Relaxed surfaces of Fe2O3 (Ia-3)

Miller indices refer to the conventional cell with roughly a = 9.4 Å. A slab's termination, or an adsorbate's site, needn't be the most stable one. Unless it was free, the lattice is the bulk crystal's, which may come from another functional.

A (111) slab with NH3 added as an adsorbate (64 Fe, 3 H, 1 N and 96 O atoms), relaxed in r2SCAN with the first 43 atoms held:
164
Lattice="13.2207 0 0 6.5217 11.5136 0 0 0 24.2074" pbc="T T F"
O 8.399 4.91 5.867
O 11.542 4.921 5.878
O 9.962 7.732 5.868
O 9.791 1.998 6.175
O 13.371 7.519 6.173
O 16.392 7.792 6.229
O 6.774 7.876 6.164
O 18.176 10.39 6.216
O 15.035 10.716 6.223
O 6.927 1.931 6.34
O 8.048 10.448 6.339
O 14.858 5.057 6.353
Fe 9.976 5.876 6.491
Fe 10.174 0.19 6.603
Fe 4.99 8.501 6.609
Fe 14.77 8.744 6.596
Fe 6.918 0.077 6.848
Fe 8.368 3.2 6.832
Fe 11.334 3.167 6.773
Fe 13.086 5.727 6.847
Fe 7.007 6.022 6.757
Fe 11.599 8.36 6.769
Fe 6.508 11.403 6.827
Fe 16.546 5.891 6.87
Fe 8.503 8.623 6.864
Fe 5.306 2.729 7.035
O 3.753 3.843 7.033
O 4.744 0.833 7.055
O 1.711 1.382 7.065
Fe 14.932 3.276 7.068
Fe 9.61 11.427 7.062
O 11.92 1.258 7.317
O 5.109 6.453 7.39
O 12.897 9.725 7.366
O 6.582 4.249 7.529
O 10.265 9.633 7.517
O 13.025 3.638 7.569
O 10.012 4.047 7.795
O 8.46 6.679 7.786
O 11.444 6.756 7.773
O 15.124 8.735 8.505
O 18.166 8.875 8.516
O 16.466 11.442 8.51
O 6.959 0.335 8.761
O 16.248 5.884 8.819
O 6.75 11.279 8.797
O 8.143 2.698 8.948
O 13.596 5.85 8.884
O 8.15 8.984 8.905
O 5.088 2.677 9.048
O 1.962 3.171 9.026
O 3.153 0.159 9.075
Fe 11.694 0.84 9.288
Fe 1.533 1.154 9.306
Fe 3.66 4.041 9.343
Fe 4.838 6.931 9.323
Fe 13.443 9.794 9.272
Fe 5.042 0.777 9.365
Fe 6.712 3.95 9.427
Fe 16.541 9.733 9.413
Fe 13.327 3.929 9.506
Fe 9.998 9.663 9.541
Fe 11.831 6.596 9.625
Fe 8.355 7.08 9.645
Fe 8.58 1.012 9.696
Fe 9.749 3.808 9.668
Fe 14.918 7.029 9.659
Fe 6.466 9.518 9.664
O 10.271 7.762 9.941
O 13.046 2.008 10.047
O 11.477 4.68 9.957
O 8.266 5.142 9.961
O 10.353 1.929 10.139
O 5.23 5.132 10.05
O 11.758 10.395 10.067
O 6.432 7.516 10.227
O 13.211 8.093 10.179
O 16.702 7.894 10.416
O 14.97 10.493 10.421
O 18.031 10.667 10.424
O 1.961 1.079 11.257
O 5.079 1.195 11.282
O 3.348 3.816 11.273
O 13.618 4.185 11.441
O 9.645 9.792 11.521
O 8.281 1.329 11.621
O 6.802 3.602 11.561
O 14.773 6.603 11.613
O 6.967 9.689 11.595
O 11.716 6.538 11.745
O 8.539 7.034 11.735
O 9.732 3.957 11.766
Fe 13.57 2.166 12
Fe 11.624 4.612 12.038
Fe 5.107 4.651 12.048
Fe 8.14 5.018 12.025
Fe 10.258 7.918 12.03
Fe 13.204 7.754 12.145
Fe 11.475 10.819 12.124
Fe 3.407 2.083 12.219
Fe 6.793 7.722 12.231
Fe 18.466 10.514 12.243
Fe 10.08 2.075 12.274
Fe 16.394 7.675 12.272
Fe 14.96 10.903 12.253
Fe 15.149 4.859 12.426
Fe 8.353 10.879 12.42
Fe 6.561 1.894 12.478
O 11.865 2.671 12.605
O 17.964 8.654 12.739
O 11.856 9.035 12.682
O 15.034 9.065 12.729
O 16.854 11.509 12.738
O 6.376 5.88 12.774
O 13.224 0.386 12.904
O 3.725 5.897 12.887
O 13.176 11.33 12.953
O 3.589 0.254 13.213
O 1.821 2.838 13.21
O 4.878 3.022 13.226
O 11.56 4.92 13.904
O 8.554 5.087 13.93
O 10.044 7.658 13.936
O 13.393 7.455 14.095
O 6.95 8.078 14.099
O 9.751 2.206 14.18
O 14.807 5.284 14.269
O 8.107 10.408 14.338
O 7.11 1.914 14.353
Fe 14.668 8.798 14.626
Fe 10.473 0.233 14.658
Fe 4.982 8.476 14.669
Fe 0.161 0.227 14.819
Fe 8.396 3.391 14.935
Fe 12.977 5.697 14.928
Fe 3.498 5.877 14.852
Fe 6.933 6.019 14.867
O 16.251 7.871 14.945
Fe 11.639 8.543 14.921
Fe 8.663 8.637 14.945
O 18.375 10.319 14.938
Fe 7.078 0.041 14.99
Fe 11.458 3.186 15.03
O 15.368 10.946 15.006
Fe 3.298 0.117 15.13
Fe 5.137 2.994 15.122
Fe 14.951 3.194 15.096
Fe 9.958 5.95 15.188
O 11.906 1.359 15.339
O 5.197 6.615 15.333
O 13.104 9.738 15.341
O 1.727 1.263 15.461
O 3.513 4.052 15.472
O 6.682 4.142 15.517
O 10.255 9.742 15.545
O 4.645 1.285 15.636
O 13.219 3.826 15.611
O 11.645 6.762 15.831
O 9.967 4.123 15.907
O 8.419 6.945 15.863
N 6.911 0.524 17.085
H 5.929 0.792 17.148
H 7.478 1.267 17.476
H 13.585 11.195 17.627

A (111) slab with NH3 added as an adsorbate (64 Fe, 3 H, 1 N and 96 O atoms), relaxed in r2SCAN with the first 46 atoms held:
164
Lattice="13.2207 0 0 6.5217 11.5136 0 0 0 24.2074" pbc="T T F"
O 10.033 4.088 5.882
O 11.66 6.76 5.878
O 8.426 6.904 5.867
O 13.258 3.782 6.162
O 6.707 4.12 6.197
O 10.255 9.711 6.193
O 5.004 1.017 6.251
O 1.837 1.242 6.262
O 3.601 3.931 6.271
O 11.916 1.3 6.377
O 5.184 6.588 6.373
O 13.074 9.778 6.354
Fe 9.992 5.92 6.548
Fe 3.337 0.045 6.619
Fe 5.262 2.903 6.648
Fe 14.996 3.168 6.636
Fe 11.522 3.146 6.806
Fe 8.432 3.37 6.785
Fe 13.008 5.702 6.774
Fe 11.651 8.515 6.828
Fe 8.665 8.598 6.77
Fe 6.705 0.076 6.858
Fe 0.196 0.239 6.905
Fe 3.541 5.77 6.86
Fe 6.95 5.99 6.871
O 16.295 7.902 7.015
O 18.316 10.325 7.023
Fe 10.385 0.275 7.096
Fe 5.015 8.439 7.09
Fe 14.657 8.865 7.097
O 15.208 10.947 7.069
O 7.125 1.972 7.44
O 14.875 5.267 7.412
O 8.102 10.398 7.373
O 9.737 2.138 7.529
O 13.423 7.464 7.571
O 6.949 8.062 7.6
O 11.6 4.994 7.819
O 8.564 5.052 7.796
O 10.03 7.63 7.78
O 3.556 0.251 8.534
O 1.844 2.834 8.528
O 4.884 2.993 8.531
O 13.296 0.432 8.809
O 3.735 5.798 8.827
O 13.047 11.382 8.774
O 6.386 5.864 8.936
O 11.866 2.702 8.996
O 11.851 9.025 9.002
O 10.374 0.049 9.053
O 18.017 8.579 9.055
O 14.943 9.038 9.057
Fe 6.559 1.923 9.297
Fe 15.158 4.844 9.286
Fe 8.346 10.871 9.296
Fe 16.372 7.645 9.379
Fe 18.476 10.487 9.417
Fe 14.952 10.933 9.363
Fe 3.4 2.09 9.517
Fe 10.106 2.064 9.47
Fe 6.776 7.709 9.497
Fe 13.238 7.78 9.575
Fe 11.415 10.788 9.634
Fe 13.558 2.18 9.709
Fe 5.121 4.649 9.696
Fe 11.636 4.645 9.685
Fe 8.152 5.014 9.704
Fe 10.26 7.904 9.695
O 9.75 3.954 9.949
O 11.73 6.558 9.981
O 8.535 7.034 9.984
O 8.261 1.315 10.071
O 14.781 6.571 10.091
O 6.976 9.702 10.106
O 6.812 3.614 10.189
O 9.643 9.782 10.204
O 13.605 4.176 10.263
O 5.058 1.214 10.449
O 1.98 1.081 10.477
O 3.34 3.799 10.473
O 16.677 7.877 11.291
O 14.966 10.52 11.265
O 18.051 10.652 11.282
O 10.349 1.916 11.546
O 6.423 7.516 11.488
O 13.227 8.092 11.529
O 13.031 2.013 11.639
O 11.745 10.379 11.634
O 5.238 5.119 11.672
O 11.473 4.682 11.76
O 8.274 5.148 11.76
O 10.277 7.759 11.78
Fe 8.575 0.989 12.003
Fe 6.458 9.523 12.039
Fe 9.734 3.804 12.051
Fe 11.846 6.599 12.099
Fe 14.956 7.004 12.07
Fe 8.354 7.087 12.077
Fe 13.308 3.93 12.221
Fe 9.991 9.647 12.209
Fe 5.045 0.782 12.29
Fe 6.718 3.946 12.325
Fe 16.533 9.732 12.267
Fe 11.689 0.827 12.419
Fe 1.544 1.165 12.361
Fe 3.655 4.055 12.373
Fe 4.822 6.931 12.408
Fe 13.457 9.787 12.43
O 3.197 0.228 12.701
O 5.06 2.66 12.73
O 8.137 2.681 12.733
O 1.971 3.133 12.713
O 13.602 5.85 12.823
O 8.142 8.989 12.799
O 6.91 0.345 12.94
O 16.265 5.844 12.93
O 6.783 11.304 12.905
O 15.119 8.734 13.218
O 18.187 8.888 13.207
O 16.45 11.446 13.216
O 9.977 4.045 13.917
O 8.487 6.692 13.932
O 11.442 6.753 13.946
O 13.011 3.65 14.127
O 6.611 4.269 14.194
O 10.243 9.641 14.184
O 5.122 6.456 14.312
O 12.873 9.729 14.333
O 11.911 1.279 14.371
Fe 14.965 3.277 14.643
Fe 5.269 2.645 14.707
Fe 9.599 11.471 14.68
Fe 6.87 0.091 14.848
O 1.682 1.393 14.795
O 3.772 3.795 14.812
O 4.735 0.8 14.945
Fe 8.374 3.222 14.932
Fe 11.332 3.179 14.931
Fe 13.1 5.729 14.888
Fe 7.021 6.029 14.938
Fe 11.604 8.369 14.941
Fe 8.511 8.635 14.887
Fe 6.546 11.451 14.863
Fe 3.413 5.828 14.988
Fe 10.165 0.198 15.114
Fe 4.995 8.55 15.106
Fe 14.786 8.765 15.116
Fe 9.985 5.894 15.242
O 6.955 1.956 15.358
O 14.834 5.049 15.377
O 8.044 10.436 15.381
O 13.378 7.531 15.545
O 16.42 7.874 15.502
O 18.193 10.437 15.499
O 15.001 10.742 15.483
O 9.801 2.012 15.56
O 6.771 7.869 15.57
O 11.536 4.922 15.843
O 8.405 4.94 15.882
O 9.976 7.748 15.869
N 3.949 5.639 17.102
H 3.802 4.684 17.407
H 4.882 5.923 17.384
H 16.512 6.236 17.591

A (111) slab with NH3 added as an adsorbate (64 Fe, 3 H, 1 N and 96 O atoms), relaxed in r2SCAN with the first 43 atoms held:
164
Lattice="13.2207 0 0 6.5217 11.5136 0 0 0 24.2074" pbc="T T F"
O 8.399 4.91 5.867
O 11.542 4.921 5.878
O 9.962 7.732 5.868
O 9.791 1.998 6.175
O 13.371 7.519 6.173
O 16.392 7.792 6.229
O 6.774 7.876 6.164
O 18.176 10.39 6.216
O 15.035 10.716 6.223
O 6.927 1.931 6.34
O 8.048 10.448 6.339
O 14.858 5.057 6.353
Fe 9.976 5.876 6.491
Fe 10.174 0.19 6.603
Fe 4.99 8.501 6.609
Fe 14.77 8.744 6.596
Fe 6.918 0.077 6.848
Fe 8.368 3.2 6.832
Fe 11.334 3.167 6.773
Fe 13.086 5.727 6.847
Fe 7.007 6.022 6.757
Fe 11.599 8.36 6.769
Fe 6.508 11.403 6.827
Fe 16.546 5.891 6.87
Fe 8.503 8.623 6.864
Fe 5.306 2.729 7.035
O 3.753 3.843 7.033
O 4.744 0.833 7.055
O 1.711 1.382 7.065
Fe 14.932 3.276 7.068
Fe 9.61 11.427 7.062
O 11.92 1.258 7.317
O 5.109 6.453 7.39
O 12.897 9.725 7.366
O 6.582 4.249 7.529
O 10.265 9.633 7.517
O 13.025 3.638 7.569
O 10.012 4.047 7.795
O 8.46 6.679 7.786
O 11.444 6.756 7.773
O 15.124 8.735 8.505
O 18.166 8.875 8.516
O 16.466 11.442 8.51
O 6.961 0.331 8.761
O 16.246 5.89 8.818
O 6.744 11.274 8.798
O 8.144 2.698 8.941
O 13.598 5.853 8.886
O 8.144 8.98 8.906
O 5.09 2.68 9.042
O 1.967 3.171 9.023
O 3.146 0.154 9.07
Fe 5.036 0.775 9.337
Fe 11.693 0.843 9.292
Fe 1.528 1.151 9.298
Fe 3.663 4.044 9.334
Fe 4.835 6.937 9.324
Fe 13.447 9.791 9.271
Fe 6.722 3.961 9.426
Fe 16.544 9.733 9.418
Fe 13.334 3.929 9.503
Fe 9.985 9.651 9.531
Fe 11.832 6.593 9.624
Fe 8.59 1.014 9.681
Fe 9.75 3.812 9.671
Fe 14.919 7.032 9.665
Fe 8.351 7.068 9.651
Fe 6.464 9.517 9.675
O 10.265 7.753 9.942
O 13.052 2.009 10.039
O 11.484 4.677 9.954
O 5.226 5.137 10.044
O 8.28 5.14 9.967
O 10.355 1.934 10.133
O 11.749 10.388 10.052
O 6.431 7.515 10.234
O 13.214 8.094 10.183
O 16.697 7.896 10.426
O 14.972 10.486 10.424
O 18.026 10.67 10.44
O 1.957 1.069 11.252
O 5.056 1.196 11.252
O 3.343 3.823 11.266
O 13.635 4.185 11.437
O 6.807 3.623 11.531
O 9.636 9.782 11.514
O 8.289 1.327 11.603
O 14.773 6.612 11.63
O 6.963 9.686 11.604
O 11.717 6.534 11.739
O 9.742 3.958 11.781
O 8.536 7.02 11.751
Fe 13.578 2.158 11.994
Fe 11.645 4.603 12.029
Fe 5.113 4.658 12.037
Fe 10.255 7.905 12.03
Fe 8.161 5.011 12.083
Fe 13.197 7.747 12.149
Fe 11.445 10.801 12.073
Fe 3.404 2.084 12.19
Fe 6.787 7.715 12.242
Fe 14.971 10.912 12.249
Fe 10.08 2.082 12.294
Fe 16.39 7.679 12.289
Fe 18.456 10.514 12.265
Fe 6.569 1.913 12.399
Fe 15.157 4.858 12.432
Fe 8.345 10.871 12.427
O 11.874 2.652 12.571
O 17.969 8.649 12.743
O 11.85 9.029 12.669
O 6.385 5.866 12.79
O 15.046 9.094 12.76
O 16.836 11.506 12.768
O 13.232 0.378 12.918
O 3.739 5.898 12.883
O 13.14 11.329 12.901
O 3.583 0.233 13.198
O 1.824 2.83 13.205
O 4.874 3.008 13.194
O 11.655 4.906 13.877
O 10.05 7.64 13.94
O 8.559 5.043 13.993
O 13.407 7.464 14.099
O 6.945 8.068 14.108
O 7.149 1.983 14.227
O 9.806 2.221 14.205
O 14.862 5.292 14.288
O 8.108 10.395 14.35
Fe 14.656 8.825 14.646
Fe 10.412 0.252 14.695
Fe 4.953 8.473 14.683
Fe 0.167 0.208 14.83
Fe 6.81 0.072 14.85
Fe 13.019 5.687 14.94
Fe 3.521 5.829 14.851
Fe 6.935 5.999 14.874
O 16.25 7.896 14.945
Fe 11.644 8.511 14.921
Fe 8.651 8.61 14.946
O 18.338 10.32 14.942
Fe 11.511 3.193 15.035
Fe 3.376 0.059 15.11
Fe 5.215 2.922 15.067
Fe 14.998 3.148 15.097
Fe 8.397 3.282 15.064
O 15.222 11.158 15.085
Fe 9.963 5.938 15.192
O 5.188 6.605 15.34
O 13.081 9.761 15.315
O 11.935 1.346 15.355
O 3.572 3.962 15.449
O 5.047 1.034 15.48
O 1.853 1.229 15.466
O 6.642 4.138 15.518
O 10.259 9.712 15.54
O 13.284 3.807 15.615
O 11.672 6.751 15.823
O 10.118 4.176 15.919
O 8.419 6.936 15.877
H 8.587 1.264 16.939
N 8.387 2.26 16.992
H 7.514 2.39 17.49
H 9.127 2.718 17.515

A (111) slab with NH3 added as an adsorbate (64 Fe, 3 H, 1 N and 96 O atoms), relaxed in r2SCAN with the first 46 atoms held:
164
Lattice="13.2207 0 0 6.5217 11.5136 0 0 0 24.2074" pbc="T T F"
O 10.033 4.088 5.882
O 11.66 6.76 5.878
O 8.426 6.904 5.867
O 13.258 3.782 6.162
O 6.707 4.12 6.197
O 10.255 9.711 6.193
O 5.004 1.017 6.251
O 1.837 1.242 6.262
O 3.601 3.931 6.271
O 11.916 1.3 6.377
O 5.184 6.588 6.373
O 13.074 9.778 6.354
Fe 9.992 5.92 6.548
Fe 3.337 0.045 6.619
Fe 5.262 2.903 6.648
Fe 14.996 3.168 6.636
Fe 11.522 3.146 6.806
Fe 8.432 3.37 6.785
Fe 13.008 5.702 6.774
Fe 11.651 8.515 6.828
Fe 8.665 8.598 6.77
Fe 6.705 0.076 6.858
Fe 0.196 0.239 6.905
Fe 3.541 5.77 6.86
Fe 6.95 5.99 6.871
O 16.295 7.902 7.015
O 18.316 10.325 7.023
Fe 10.385 0.275 7.096
Fe 5.015 8.439 7.09
Fe 14.657 8.865 7.097
O 15.208 10.947 7.069
O 7.125 1.972 7.44
O 14.875 5.267 7.412
O 8.102 10.398 7.373
O 9.737 2.138 7.529
O 13.423 7.464 7.571
O 6.949 8.062 7.6
O 11.6 4.994 7.819
O 8.564 5.052 7.796
O 10.03 7.63 7.78
O 3.556 0.251 8.534
O 1.844 2.834 8.528
O 4.884 2.993 8.531
O 13.296 0.432 8.809
O 3.735 5.798 8.827
O 13.047 11.382 8.774
O 6.389 5.865 8.931
O 11.872 2.704 9.001
O 11.849 9.026 9
O 10.376 0.05 9.053
O 18.018 8.581 9.053
O 14.943 9.039 9.055
Fe 6.563 1.923 9.296
Fe 15.151 4.846 9.281
Fe 8.346 10.87 9.302
Fe 16.372 7.648 9.373
Fe 18.477 10.489 9.418
Fe 14.954 10.932 9.36
Fe 3.396 2.08 9.505
Fe 10.114 2.067 9.469
Fe 6.781 7.71 9.492
Fe 13.227 7.775 9.573
Fe 11.415 10.785 9.636
Fe 13.56 2.18 9.72
Fe 5.128 4.649 9.685
Fe 11.639 4.657 9.692
Fe 8.155 5.009 9.705
Fe 10.259 7.904 9.699
O 9.758 3.956 9.95
O 11.727 6.562 9.986
O 8.537 7.032 9.983
O 8.266 1.315 10.066
O 14.776 6.573 10.083
O 6.976 9.701 10.106
O 6.811 3.612 10.184
O 9.643 9.781 10.209
O 13.606 4.178 10.271
O 5.06 1.223 10.449
O 1.979 1.082 10.488
O 3.336 3.791 10.454
O 16.678 7.873 11.282
O 14.968 10.52 11.265
O 18.053 10.653 11.285
O 10.355 1.916 11.545
O 6.424 7.514 11.477
O 13.226 8.096 11.529
O 11.74 10.382 11.631
O 13.038 2.022 11.657
O 5.236 5.111 11.663
O 11.47 4.7 11.777
O 8.269 5.142 11.751
O 10.274 7.757 11.791
Fe 8.58 0.991 11.995
Fe 14.936 7.015 12.049
Fe 6.459 9.524 12.04
Fe 9.736 3.804 12.052
Fe 8.347 7.082 12.074
Fe 13.3 3.943 12.235
Fe 11.831 6.619 12.158
Fe 9.997 9.64 12.227
Fe 5.045 0.788 12.283
Fe 6.721 3.947 12.337
Fe 3.658 4.026 12.323
Fe 16.538 9.731 12.268
Fe 11.692 0.831 12.426
Fe 1.545 1.169 12.383
Fe 4.832 6.931 12.39
Fe 13.459 9.792 12.417
O 3.205 0.231 12.711
O 8.135 2.681 12.721
O 1.985 3.151 12.734
O 5.02 2.657 12.768
O 13.592 5.863 12.833
O 8.142 8.989 12.798
O 6.903 0.361 12.925
O 16.248 5.833 12.888
O 6.782 11.301 12.908
O 15.138 8.723 13.214
O 18.188 8.876 13.204
O 16.446 11.446 13.217
O 9.978 4.034 13.914
O 8.447 6.665 13.909
O 11.456 6.821 14.014
O 13.012 3.653 14.14
O 6.605 4.245 14.201
O 10.233 9.647 14.21
O 5.117 6.428 14.291
O 12.887 9.747 14.291
O 11.91 1.272 14.379
Fe 14.961 3.288 14.658
Fe 9.587 11.48 14.684
Fe 6.902 0.09 14.825
O 1.676 1.401 14.769
Fe 5.251 2.653 14.753
Fe 3.36 5.815 14.841
Fe 8.377 3.218 14.939
Fe 11.331 3.188 14.944
O 3.793 3.856 14.918
Fe 13.086 5.762 14.901
Fe 8.481 8.628 14.881
Fe 6.531 11.433 14.868
O 4.703 0.811 15.027
Fe 7.007 6.01 14.956
Fe 10.169 0.195 15.115
Fe 4.992 8.519 15.107
Fe 11.623 8.485 15.059
Fe 14.834 8.733 15.114
Fe 9.973 5.914 15.234
O 6.956 1.936 15.351
O 14.836 5.071 15.353
O 8.036 10.443 15.398
O 16.437 7.776 15.496
O 18.179 10.415 15.492
O 15.012 10.714 15.487
O 9.802 2.006 15.566
O 13.435 7.539 15.557
O 6.755 7.862 15.553
O 11.527 4.932 15.846
O 8.405 4.925 15.873
O 9.841 7.703 15.883
N 11.664 9.422 17.036
H 11.553 10.43 17.056
H 10.859 9 17.489
H 12.495 9.178 17.563

A (111) slab (64 Fe and 96 O atoms), relaxed in r2SCAN with the first 43 atoms held:
160
Lattice="13.2207 0 0 6.5217 11.5136 0 0 0 24.2074" pbc="T T F"
O 8.399 4.91 5.867
O 11.542 4.921 5.878
O 9.962 7.732 5.868
O 9.791 1.998 6.175
O 13.371 7.519 6.173
O 16.392 7.792 6.229
O 6.774 7.876 6.164
O 18.176 10.39 6.216
O 15.035 10.716 6.223
O 6.927 1.931 6.34
O 8.048 10.448 6.339
O 14.858 5.057 6.353
Fe 9.976 5.876 6.491
Fe 10.174 0.19 6.603
Fe 4.99 8.501 6.609
Fe 14.77 8.744 6.596
Fe 6.918 0.077 6.848
Fe 8.368 3.2 6.832
Fe 11.334 3.167 6.773
Fe 13.086 5.727 6.847
Fe 7.007 6.022 6.757
Fe 11.599 8.36 6.769
Fe 6.508 11.403 6.827
Fe 16.546 5.891 6.87
Fe 8.503 8.623 6.864
Fe 5.306 2.729 7.035
O 3.753 3.843 7.033
O 4.744 0.833 7.055
O 1.711 1.382 7.065
Fe 14.932 3.276 7.068
Fe 9.61 11.427 7.062
O 11.92 1.258 7.317
O 5.109 6.453 7.39
O 12.897 9.725 7.366
O 6.582 4.249 7.529
O 10.265 9.633 7.517
O 13.025 3.638 7.569
O 10.012 4.047 7.795
O 8.46 6.679 7.786
O 11.444 6.756 7.773
O 15.124 8.735 8.505
O 18.166 8.875 8.516
O 16.466 11.442 8.51
O 6.961 0.331 8.761
O 16.246 5.889 8.819
O 6.746 11.276 8.797
O 8.146 2.696 8.948
O 13.598 5.851 8.887
O 8.145 8.981 8.904
O 5.088 2.679 9.04
O 1.965 3.173 9.024
O 3.146 0.155 9.07
Fe 5.035 0.775 9.338
Fe 11.694 0.837 9.289
Fe 1.529 1.153 9.3
Fe 3.662 4.044 9.337
Fe 4.832 6.937 9.324
Fe 13.451 9.791 9.274
Fe 6.718 3.954 9.423
Fe 16.539 9.733 9.425
Fe 13.33 3.93 9.506
Fe 9.988 9.652 9.53
Fe 11.835 6.595 9.627
Fe 8.353 7.078 9.646
Fe 8.585 1.006 9.692
Fe 9.753 3.806 9.669
Fe 14.918 7.03 9.67
Fe 6.463 9.517 9.67
O 10.271 7.754 9.942
O 13.048 2.009 10.041
O 11.483 4.678 9.959
O 5.227 5.136 10.045
O 8.277 5.144 9.959
O 11.75 10.39 10.049
O 10.355 1.926 10.141
O 6.429 7.515 10.231
O 13.218 8.093 10.186
O 16.693 7.894 10.427
O 14.973 10.496 10.434
O 18.032 10.665 10.432
O 1.958 1.077 11.25
O 5.054 1.199 11.252
O 3.347 3.819 11.27
O 13.631 4.183 11.442
O 6.804 3.616 11.527
O 9.635 9.784 11.509
O 8.284 1.325 11.617
O 14.773 6.599 11.629
O 6.965 9.686 11.599
O 11.724 6.534 11.749
O 8.536 7.033 11.74
O 9.738 3.953 11.77
Fe 13.578 2.161 11.996
Fe 11.634 4.608 12.041
Fe 5.111 4.654 12.038
Fe 8.151 5.021 12.027
Fe 10.263 7.906 12.032
Fe 11.437 10.803 12.068
Fe 3.408 2.083 12.197
Fe 6.786 7.718 12.236
Fe 13.209 7.758 12.161
Fe 10.093 2.069 12.274
Fe 16.385 7.674 12.293
Fe 18.464 10.51 12.258
Fe 14.968 10.915 12.279
Fe 6.566 1.911 12.418
Fe 15.155 4.855 12.436
Fe 8.346 10.874 12.423
O 11.876 2.663 12.586
O 10.336 0 12.742
O 17.97 8.646 12.733
O 11.849 9.035 12.659
O 15.018 9.071 12.729
O 6.383 5.867 12.78
O 13.237 0.382 12.912
O 3.735 5.889 12.886
O 13.119 11.339 12.906
O 3.573 0.233 13.194
O 1.828 2.833 13.208
O 4.892 3.003 13.204
O 11.608 4.906 13.904
O 8.57 5.083 13.93
O 10.059 7.64 13.941
O 13.396 7.484 14.123
O 6.943 8.067 14.105
O 9.793 2.203 14.188
O 7.165 1.976 14.267
O 14.851 5.29 14.295
O 8.103 10.394 14.346
Fe 14.672 8.873 14.644
Fe 10.408 0.235 14.678
Fe 4.952 8.47 14.674
Fe 0.167 0.209 14.825
Fe 6.788 0.07 14.855
Fe 8.427 3.385 14.933
Fe 13.008 5.688 14.941
Fe 3.518 5.824 14.851
Fe 6.932 6.011 14.867
O 16.251 7.902 14.919
Fe 11.649 8.507 14.938
Fe 8.654 8.612 14.942
O 18.335 10.318 14.925
O 15.214 11.032 14.915
Fe 11.492 3.171 15.041
Fe 3.366 0.058 15.11
Fe 5.238 2.917 15.085
Fe 14.995 3.151 15.1
Fe 9.967 5.937 15.197
O 11.926 1.336 15.337
O 5.186 6.599 15.333
O 13.055 9.771 15.337
O 3.581 3.959 15.442
O 5.028 1.033 15.463
O 1.843 1.231 15.46
O 6.7 4.132 15.509
O 10.251 9.708 15.538
O 13.264 3.797 15.603
O 11.659 6.734 15.84
O 10.004 4.12 15.898
O 8.421 6.929 15.862
